Relaxed surfaces of Hg3MgS4 (I-42m)

Miller indices refer to the conventional cell with roughly a = 5.8 Å, c = 11.6 Å. A slab's termination, or an adsorbate's site, needn't be the most stable one. Unless it was free, the lattice is the bulk crystal's, which may come from another functional.

A (001) slab (9 Hg, 3 Mg and 12 S atoms), relaxed in r2SCAN:
24
Lattice="5.8592 0 0 0 5.8592 0 0 0 31.8864" pbc="T T F"
Hg 0 2.93 8.392
S 1.696 1.35 8.608
S 4.163 4.509 8.608
Hg 0 0 10.072
Mg 2.93 2.93 10.087
S 4.364 1.532 11.514
S 1.495 4.327 11.514
Hg 2.93 0 12.978
Hg 0 2.93 13.063
S 1.428 1.403 14.528
S 4.432 4.457 14.528
Mg 0 0 15.943
Hg 2.93 2.93 15.943
S 4.432 1.403 17.359
S 1.428 4.457 17.359
Hg 0 2.93 18.823
Hg 2.93 0 18.909
S 1.495 1.532 20.372
S 4.364 4.327 20.372
Hg 0 0 21.815
Mg 2.93 2.93 21.799
S 4.163 1.35 23.278
S 1.696 4.509 23.278
Hg 0 2.93 23.495

A (001) slab (9 Hg, 3 Mg and 12 S atoms), relaxed in r2SCAN with the first 12 atoms held:
24
Lattice="5.8592 0 0 0 5.8592 0 0 0 30.4685" pbc="T T F"
S 1.415 1.415 11.598
S 4.445 4.445 11.598
Mg 0 0 13.015
Hg 2.93 2.93 13.015
S 4.445 1.415 14.433
S 1.415 4.445 14.433
Hg 2.93 0 15.943
Hg 0 2.93 15.943
S 1.515 1.515 17.453
S 4.344 4.344 17.453
Hg 0 0 18.871
Mg 2.93 2.93 18.871
Hg 0 0 5.528
Mg 2.93 2.93 8.314
S 4.538 1.321 8.534
S 1.321 4.538 8.534
Hg 2.93 0 10.065
Hg 0 2.93 10.065
S 4.312 1.547 20.279
S 1.547 4.312 20.279
Hg 2.93 0 21.821
Hg 0 2.93 21.821
S 0.736 0.736 23.183
S 5.123 5.123 23.183
